Relaxed structures: amorphous Si50Li23Al15Sr12 oxide

A learned potential made each cell by melting and quenching, and DFT then relaxed it at 0 K.

A cell of the glass, with its volume free (Al6Li10O61Si21Sr5), relaxed in r2SCAN+rVV10:
103
Lattice="10.9809 0 0 0 10.9809 0 0 0 10.9809" pbc="T T T"
O 0.248 1.054 0.363
O 4.573 5.858 0.406
Li 2.158 1.396 0.488
O 8.788 10.962 0.676
O 10.863 5.234 0.774
O 7.222 7.875 0.835
Si 10.422 10.703 0.752
O 3.702 0.328 1.083
O 8.237 3.256 1.621
Li 7.12 0.593 1.701
Li 6.624 4.354 1.967
Si 10.541 5.882 2.175
O 9.163 6.751 2.183
Li 4.63 6.167 2.328
Si 7.601 7.249 2.274
Si 4.559 0.343 2.413
O 10.598 10.413 2.37
O 0.631 7.099 2.455
O 5.81 10.291 2.556
O 6.613 6.104 2.739
O 5.153 1.848 2.798
Li 9.628 8.715 2.917
O 10.21 2.012 2.986
Si 8.669 2.555 2.97
O 7.742 8.531 3.262
Si 10.96 0.653 3.405
O 10.634 4.851 3.438
O 3.133 7.04 3.368
O 1.512 1.124 3.462
O 7.818 1.271 3.476
Si 1.628 7.44 3.7
Li 3.815 8.791 3.698
O 5.098 4.285 3.84
O 3.732 10.879 3.812
O 1.4 9.059 3.985
Al 6.46 9.451 3.985
Si 4.948 2.74 4.164
O 8.522 3.551 4.295
Li 6.601 5.348 4.519
Si 2.688 0.927 4.556
O 3.403 2.394 4.648
Si 9.741 4.546 4.76
O 9.915 8.422 4.818
O 5.259 8.48 4.803
O 10.651 10.906 4.832
O 8.89 5.884 5.145
O 1.162 6.775 5.104
Si 0.229 9.398 5.104
Al 7.504 1.318 5.206
Sr 3.012 5.108 5.268
O 6.89 10.59 5.319
O 5.943 2.2 5.401
Si 9.058 7.406 5.803
O 10.597 3.879 5.939
O 2.348 0.306 5.972
O 7.569 7.834 6.106
Al 5.72 7.669 6.345
Li 4.064 9.733 6.26
O 8.693 1.51 6.476
O 6.04 5.903 6.629
O 0.834 9.082 6.554
O 4.357 3.826 6.71
Al 0.817 7.066 6.871
O 3.9 7.361 6.876
Si 6.806 10.299 6.986
O 10.022 7.08 7.071
O 1.315 5.355 7.167
Al 5.399 2.31 7.308
Si 0.426 4.04 7.406
O 5.75 9.16 7.367
O 8.374 10.095 7.364
Al 1.567 10.624 7.436
Si 9.244 0.484 7.615
O 6.172 0.697 7.569
O 1.505 2.827 7.6
Si 5.32 4.778 7.559
O 10.818 0.209 7.693
O 3.056 9.636 7.897
O 6.453 3.672 8.001
Sr 8.325 5.471 8.139
Si 3.173 8.043 8.16
O 4.04 1.951 8.4
O 1.667 7.504 8.392
O 10.31 4.143 8.58
Si 2.466 2.186 8.784
O 1.976 0.627 8.948
O 4.542 5.356 8.883
O 8.81 0.856 9.197
Li 0.308 0.163 9.586
O 6.412 6.988 9.554
O 3.971 7.852 9.601
Sr 4.549 10.798 9.701
O 8.923 7.114 9.841
O 7.506 9.479 9.817
Si 4.892 6.536 9.989
O 2.323 2.95 10.196
Si 7.611 7.905 10.248
Si 7.852 0.043 10.289
Sr 0.243 7.251 10.328
Li 3.606 4.291 10.49
O 6.524 0.749 10.767
Sr 10.198 3.144 10.824
O 10.862 9.523 10.773

A cell of the glass, with its volume free (Al7Li9O60Si20Sr5), relaxed in r2SCAN+rVV10:
101
Lattice="10.9983 0 0 0 10.9983 0 0 0 10.9983" pbc="T T T"
O 9.441 4.912 0.289
O 0.912 5.735 0.318
Li 10.739 9.602 0.283
Sr 7.613 0.939 0.583
O 3.958 2.544 0.683
Sr 0.249 2.819 0.706
O 7.417 3.478 1.138
O 10.696 7.708 1.093
O 5.571 0.208 1.424
Si 3.781 8.443 1.455
Si 0.996 6.783 1.553
O 2.372 7.638 1.695
O 0.061 10.471 1.879
O 9.512 1.729 2.109
O 6.61 5.706 2.131
O 4.899 7.654 2.264
Al 4.187 2.685 2.392
O 3.554 9.803 2.377
Li 1.794 0.045 2.564
O 1.412 1.85 2.567
Si 6.982 4.17 2.589
Li 10.276 8.769 2.626
Si 9.925 0.278 2.688
O 8.571 10.293 2.746
Si 4.826 10.891 2.775
O 5.649 3.37 3.032
O 0.524 6.125 2.957
Si 6.022 6.851 3.116
O 3.028 3.764 3.211
O 4.038 1.175 3.334
O 7.248 7.846 3.554
Li 9.451 2.931 3.75
Si 1.83 2.79 3.778
O 8.057 4.179 3.761
Al 7.44 9.562 3.871
O 5.803 10.254 3.919
O 0.501 3.762 4.046
O 0.31 8.786 4.175
O 10.391 0.405 4.271
Si 0.491 5.364 4.384
O 5.376 6.235 4.454
Sr 2.755 8.274 4.531
Si 0.304 10.202 4.934
O 1.851 10.676 4.987
O 2.358 2.309 5.246
O 1.733 5.997 5.198
Sr 4.363 4.181 5.282
O 10.135 5.397 5.342
Sr 7.666 6.118 5.584
O 7.975 9.723 5.553
Li 5.613 10.76 5.846
Al 2.945 0.706 6.051
O 3.901 9.998 6.298
O 10.598 9.943 6.411
O 4.659 1.411 6.533
Si 9.078 9.401 6.664
O 9.263 3.154 6.779
Si 10.168 4.475 6.771
Li 1.417 2.703 6.921
O 2.645 7.804 6.942
O 9.144 7.775 6.895
Al 1.752 6.124 6.995
O 0.723 4.426 7.144
O 3.199 5.21 7.339
O 1.987 1.059 7.488
Si 3.555 9.013 7.545
O 6.56 6.163 7.617
O 9.341 5.419 7.819
O 6.939 1.73 7.905
Si 5.355 1.985 7.882
O 5.077 3.607 7.851
O 0.469 6.987 7.908
Si 9.87 6.922 8.09
Li 1.08 8.751 8.14
Al 8.571 2.316 8.195
O 8.737 9.891 8.17
O 4.883 8.508 8.313
O 9.863 1.206 8.559
Si 3.976 4.594 8.577
O 2.696 9.737 8.704
Al 1.733 0.176 8.922
Si 6.258 6.129 9.156
Si 9.76 10.736 9.161
O 4.601 1.52 9.318
O 0.294 10.176 9.266
O 2.991 3.645 9.469
O 4.697 5.689 9.501
O 9.536 7.33 9.615
Si 5.446 8.772 9.812
O 8.52 2.88 9.893
Li 7.972 9.006 9.899
O 7.127 5.072 9.999
O 6.488 7.532 10.012
O 6.275 10.104 9.993
Si 3.402 2.263 10.218
O 2.1 1.279 10.279
O 9.144 10.431 10.605
Li 4.908 0.094 10.713
Si 8.103 4.14 10.806
Al 10.244 6.398 10.922
O 4.195 8.732 10.931

A cell of the glass, with its volume free (Al6Li10O61Si21Sr5), relaxed in r2SCAN+rVV10:
103
Lattice="11.2619 0 0 0 11.2619 0 0 0 11.2619" pbc="T T T"
O 7.842 10.646 0.089
Si 8.48 0.87 0.243
O 5.461 9.328 0.201
O 3.245 0.424 0.432
Sr 2.135 2.808 0.491
Li 4.576 7.432 0.479
Al 1.136 7.411 0.578
Si 6.687 9.965 1.02
Li 0.231 0.187 1.172
O 4.455 2.845 1.307
Si 8.604 7.798 1.279
O 0.697 5.87 1.358
Si 6.512 5.941 1.452
O 8.088 6.325 1.674
O 1.211 8.761 1.731
O 8.319 1.324 1.812
O 6.44 4.394 1.922
O 10.054 7.972 1.87
O 7.53 8.867 1.865
O 6.094 11.159 1.97
O 5.522 6.937 2.258
O 1.338 1.166 2.38
O 10.481 10.524 2.373
Si 5.328 3.353 2.506
Sr 3.158 10.659 2.521
Si 11.071 9.073 2.576
O 0.845 3.651 2.655
Si 7.065 0.926 2.782
Si 0.837 5.272 2.859
O 6.239 2.205 3.297
O 2.283 5.759 3.432
Si 0.821 2.201 3.492
Li 9.869 0.39 3.727
O 4.513 4.038 3.723
O 10.995 5.76 3.916
Al 5.589 7.583 3.887
O 7.616 0.187 4.116
O 11.215 8.637 4.111
O 5.872 9.299 4.057
O 10.733 1.973 4.314
O 3.998 7.394 4.503
O 3.537 0.157 4.742
O 1.959 2.407 4.701
O 6.86 6.663 4.75
Si 2.836 6.367 4.838
Li 8.585 7.713 4.899
Al 0.031 7.139 4.957
Si 6.9 10.147 4.984
Si 4.446 4.016 5.329
Si 2.986 1.42 5.515
O 8.137 9.317 5.543
O 1.604 6.98 5.691
O 3.398 5.135 5.789
O 4.214 2.507 5.898
Li 0.186 2.985 5.902
O 5.953 4.396 5.888
Li 4.234 9.98 6.021
Si 6.725 5.831 6.128
O 9.993 7.148 6.116
Sr 6.772 1.939 6.23
O 6.122 10.845 6.217
O 8.149 5.438 6.789
O 2.254 0.903 6.88
O 3.794 8.385 7.147
O 5.98 6.731 7.216
Si 9.538 6.148 7.289
Li 2.165 7.41 7.434
O 10.566 4.993 7.626
O 1.192 3.112 7.679
Sr 7.845 9.853 7.859
Si 4.854 7.607 8.003
O 8.193 0.977 8.146
Si 1.456 1.581 8.122
O 0.017 0.874 8.458
O 6.107 2.561 8.522
O 9.218 7.121 8.607
Al 0.638 4.496 8.657
O 1.685 5.933 8.77
O 5.836 8.585 8.917
O 4.223 6.518 9.04
Si 6.965 1.358 9.123
O 9.998 9.537 9.331
O 6.102 0.007 9.386
O 2.36 1.382 9.473
O 3.41 10.132 9.534
Li 10.244 2.388 9.574
Al 10.847 11.023 9.74
Si 9.865 7.999 9.844
Al 5.093 9.944 9.81
Si 2.903 5.993 9.858
Li 6.896 7.253 9.97
O 0.073 3.812 10.153
Si 2.554 11.218 10.354
Sr 5.432 3.808 10.47
O 3.195 4.545 10.452
O 7.566 1.893 10.611
O 11.138 7.372 10.564
O 1.023 10.697 10.649
O 9.983 0.833 10.915
O 8.579 7.923 10.896
O 2.679 7.125 11.041
O 6.104 6.094 11.167
Li 10.865 5.181 11.254

A cell of the glass, with its volume free (Al6Li10O61Si21Sr5), relaxed in r2SCAN+rVV10:
103
Lattice="10.9605 0 0 0 10.9605 0 0 0 10.9605" pbc="T T T"
O 1.717 6.373 0.24
O 9.907 6.869 0.339
Si 5.248 1.002 0.404
Sr 3.151 4.18 0.426
O 0.003 4.266 0.589
O 1.923 2.092 0.708
Si 2.75 7.497 0.834
O 7.712 8.538 0.81
O 4.015 0.227 1.115
Al 0.226 5.942 1.082
Si 9.278 8.162 1.123
O 9.12 0.734 1.172
O 10.324 9.321 1.306
Li 1.099 9.749 1.274
O 3.974 6.555 1.447
O 6.456 1.233 1.528
Li 7.384 4.72 1.454
Al 2.606 1.012 1.883
Li 0.711 3.032 1.864
O 2.16 8.399 1.951
O 6.377 6.108 2.057
Si 7.866 0.766 2.206
O 5.469 8.469 2.548
Si 5.119 6.869 2.63
O 2.133 4.071 2.724
O 8.854 7.592 2.66
Al 7.285 8.513 2.71
O 1.483 10.953 2.657
O 0.083 6.097 2.776
Li 10.596 10.58 2.844
O 8.615 4.551 2.956
O 7.627 10.306 2.958
O 3.667 1.919 3.068
O 8.325 1.914 3.271
Al 9.43 6.099 3.363
Sr 4.998 10.777 3.638
Si 2.905 3.143 3.771
Si 8.864 3.287 3.934
Li 1.19 5.259 3.864
O 10.502 3.249 4.142
O 4.635 6.524 4.146
Sr 1.643 8.681 4.247
O 7.079 7.934 4.512
O 3.9 4.064 4.692
O 10.323 10.158 4.721
O 1.896 2.492 4.881
Li 8.306 10.424 4.881
O 2.197 6.245 4.991
Si 3.646 5.643 5.129
O 9.246 6.325 5.051
Li 5.233 8.092 5.196
O 6.725 0.5 5.294
O 3.924 9.351 5.309
Si 0.413 2.762 5.447
O 8.267 3.452 5.427
Si 7.85 6.934 5.538
O 6.889 5.628 5.95
Si 0.037 10.81 6.026
O 10.712 1.469 6.085
O 1.647 10.564 6.084
O 4.345 0.942 6.387
Li 3.954 2.887 6.373
O 5.972 2.916 6.442
Si 7.151 4.076 6.418
Si 5.962 1.218 6.473
Al 3.336 10.435 6.524
O 0.52 3.926 6.582
O 4.208 5.592 6.667
O 8.17 7.905 6.803
O 10.358 10.27 7.388
O 2.786 2.951 7.769
O 6.515 0.749 7.935
Si 1.54 3.927 7.855
O 7.567 4.155 7.985
Si 3.572 5.934 8.135
O 3.474 7.56 8.1
O 1.992 5.454 8.195
O 3.275 10.106 8.331
Si 8.154 8.075 8.385
O 6.956 9.133 8.756
Al 10.731 9.694 8.938
O 7.646 6.64 8.976
Si 2.819 8.707 9.024
O 9.538 8.419 9.101
Si 6.911 10.728 9.14
O 0.777 3.36 9.2
O 1.206 8.684 9.182
Si 8.009 5.063 9.264
O 9.64 4.912 9.356
O 4.427 5.372 9.373
Sr 2.431 1.261 9.499
Li 5.658 3.763 9.636
Li 10.904 7.083 9.582
O 8.377 0.166 9.661
O 10.913 0.102 10.072
Si 10.458 3.724 10.121
O 9.555 2.413 10.262
O 5.821 10.855 10.308
O 7.155 4.667 10.538
O 3.429 8.35 10.531
Si 9.539 0.819 10.562
O 4.782 2.359 10.633
Sr 5.92 7.215 10.681

A cell of the glass, with its volume free (Al6Li8O58Si20Sr5), relaxed in r2SCAN+rVV10:
97
Lattice="10.8158 0 0 0 10.8158 0 0 0 10.8158" pbc="T T T"
Al 3.391 3.596 0.094
Si 6.485 4.929 0.089
O 9.511 6.936 0.07
Al 4.695 9.989 0.175
Li 8.47 2.783 0.613
O 1.853 2.646 0.75
O 3.483 6.551 0.775
Li 6.08 7.501 0.801
O 10.735 9.073 0.931
Al 10.428 10.796 0.96
O 8.695 0.255 1.146
O 4.115 0.434 1.228
Si 7.379 10.144 1.205
O 10.121 3.492 1.315
O 7.284 6.013 1.335
O 4.688 8.64 1.321
Si 8.535 7.096 1.403
O 7.744 8.547 1.35
O 6.614 3.695 1.476
Si 0.617 2.653 1.769
O 3.854 3.845 1.87
Si 3.593 7.625 2.01
O 0.226 1.099 2.164
Si 5.325 3.55 2.449
O 2.201 8.232 2.463
O 6.467 10.552 2.533
Si 4.944 0.426 2.623
O 9.398 6.835 2.71
Li 0.299 8.119 2.653
Li 2.546 4.623 2.933
O 5.283 1.999 2.956
O 1.152 3.393 3.182
O 4.229 6.897 3.349
Li 9.533 1.222 3.448
Sr 8.221 4.62 3.357
O 5.591 4.477 3.782
O 4.212 10.671 3.939
O 9.606 2.913 4.307
O 0.12 8.516 4.527
O 9.266 10.66 4.545
Si 0.29 3.265 4.594
Al 4.574 5.689 4.583
Li 9.764 7.02 4.602
Sr 2.517 8.934 4.733
Sr 3.827 2.091 4.918
O 3.126 4.639 4.86
O 1.136 2.058 5.334
Sr 6.946 10.367 5.279
O 8.669 5.794 5.366
Si 10.192 9.662 5.374
O 6.219 1.747 5.518
O 0.612 4.625 5.455
Si 2.075 4.937 6.099
O 0.734 10.425 6.114
O 4.695 6.426 6.166
O 6.865 4.154 6.385
O 9.198 9.034 6.511
Si 1.111 1.091 6.638
O 2.218 6.486 6.556
Si 8.088 5.211 6.708
Si 6.252 2.701 6.777
O 3.446 8.732 7.044
O 2.662 1.278 7.171
O 4.661 2.949 7.167
O 2.321 3.897 7.35
Si 3.675 7.071 7.272
O 5.654 10.432 7.407
O 7.395 6.367 7.594
O 9.081 4.388 7.728
O 0.145 1.595 7.802
Si 3.264 2.668 7.93
Si 4.62 9.419 8.032
O 7.027 2.199 8.113
O 5.334 7.908 8.148
Al 9.096 9.16 8.238
O 8.946 0.053 8.622
Si 6.737 7.266 8.722
Li 6.916 0.281 8.815
Al 8.174 3.313 8.772
O 3.337 6.665 8.821
O 7.686 8.518 8.992
Si 10.094 1.074 9.085
O 10.508 8.607 9.051
O 3.95 9.834 9.447
O 3.321 2.411 9.489
O 9.389 2.41 9.649
Sr 10.585 4.688 10.037
O 6.311 6.449 10.039
O 0.277 0.526 10.232
O 7.774 4.27 10.152
O 2.224 4.777 10.24
Si 2.647 6.316 10.226
O 1.215 7.076 10.427
Li 2.209 1.128 10.483
O 5.018 4.35 10.475
Si 10.726 8.025 10.505
O 6.412 10.36 10.739

A cell of the glass, with its volume free (Al6Li10O61Si21Sr5), relaxed in r2SCAN+rVV10:
103
Lattice="11.057 0 0 0 11.057 0 0 0 11.057" pbc="T T T"
Si 2.459 0.697 0.026
O 6.338 7.099 0.093
Li 6.318 9.056 0.157
O 4.318 5.309 0.588
Si 4.793 6.857 0.551
O 1.79 3.879 0.793
O 8.696 4.433 0.891
O 1.089 0.791 0.951
Si 5.239 0.913 0.954
O 3.643 1.303 1.04
Li 3.487 3.349 1.195
Li 2.563 5.601 1.281
Sr 6.343 4.277 1.407
O 10.383 9.825 1.399
O 5.777 10.498 1.505
O 5.936 1.939 1.981
O 4.523 7.549 2
Si 0.434 10.839 2.017
Sr 10.832 3.189 2.08
Sr 8.772 6.711 2.132
O 10.843 5.526 2.484
O 10.579 0.783 2.929
O 1.573 10.101 2.856
O 8.125 10.861 2.881
O 4.231 3.459 3.022
O 6.677 5.953 3.008
Si 6.549 10.411 2.988
O 1.248 7.594 3.16
O 2.374 5.362 3.256
Al 5.697 7.353 3.257
O 6.656 8.856 3.415
Si 0.897 6.053 3.473
Si 9.231 0.504 3.825
Al 5.269 2.087 3.774
Si 1.832 8.895 3.922
Si 3.159 4.141 4.03
O 5.835 0.328 4.062
O 8.794 2.004 4.167
O 1.897 3.102 4.323
O 3.397 8.866 4.341
O 6.488 3.187 4.57
O 8.927 4.434 4.687
Li 5.704 5.144 4.687
O 9.117 7.064 4.761
O 5.202 7.062 4.928
O 0.337 5.694 4.988
O 3.958 1.692 5.073
Si 8.031 3.115 5.088
O 9.653 10.678 5.11
O 0.954 9.069 5.25
O 1.367 0.752 5.304
Si 9.741 5.712 5.31
O 3.865 4.578 5.394
Si 2.369 1.979 5.478
Li 4.736 0.011 5.639
Si 4.085 8.019 5.606
Al 0.269 10.574 5.738
Sr 7.79 8.677 5.924
O 4.994 9.169 6.392
O 2.955 7.36 6.506
O 8.115 2.804 6.646
Li 4.482 3.091 6.606
O 2.341 2.653 6.938
Sr 1.952 5.209 6.923
O 9.796 5.43 6.924
Li 1.714 8.724 7.222
O 0.35 10.28 7.454
O 4.802 0.356 7.855
O 8.072 7.245 7.868
O 8.821 10.026 8.016
Al 4.749 9.692 8.051
O 10.029 1.349 8.227
Al 8.458 2.162 8.202
Si 9.352 6.37 8.181
Li 1.052 2.146 8.428
Si 10.219 10.799 8.38
O 5.104 2.873 8.458
O 10.796 7.155 8.514
O 7.183 0.936 8.583
O 3.169 9.227 8.579
Si 5.566 1.412 8.817
Li 3.177 2.848 8.791
O 1.769 4.179 9.078
O 6.129 9.278 9.06
Al 7.523 10.304 9.152
Li 6.805 7.361 9.308
O 8.232 3.12 9.622
O 9.149 5.534 9.555
O 2.301 1.457 9.727
O 10.549 10.435 9.938
Si 0.16 7.29 10.089
Si 2.835 8.872 10.109
O 1.304 8.392 10.187
O 5.562 0.988 10.431
Si 9.136 4.158 10.428
O 10.672 3.562 10.516
Si 1.078 4.343 10.491
O 3.811 7.692 10.576
O 0.724 5.952 10.764
O 8.143 9.902 10.786
O 9.912 7.925 10.88
Si 9.714 9.561 11.004
O 2.939 10.189 11.039
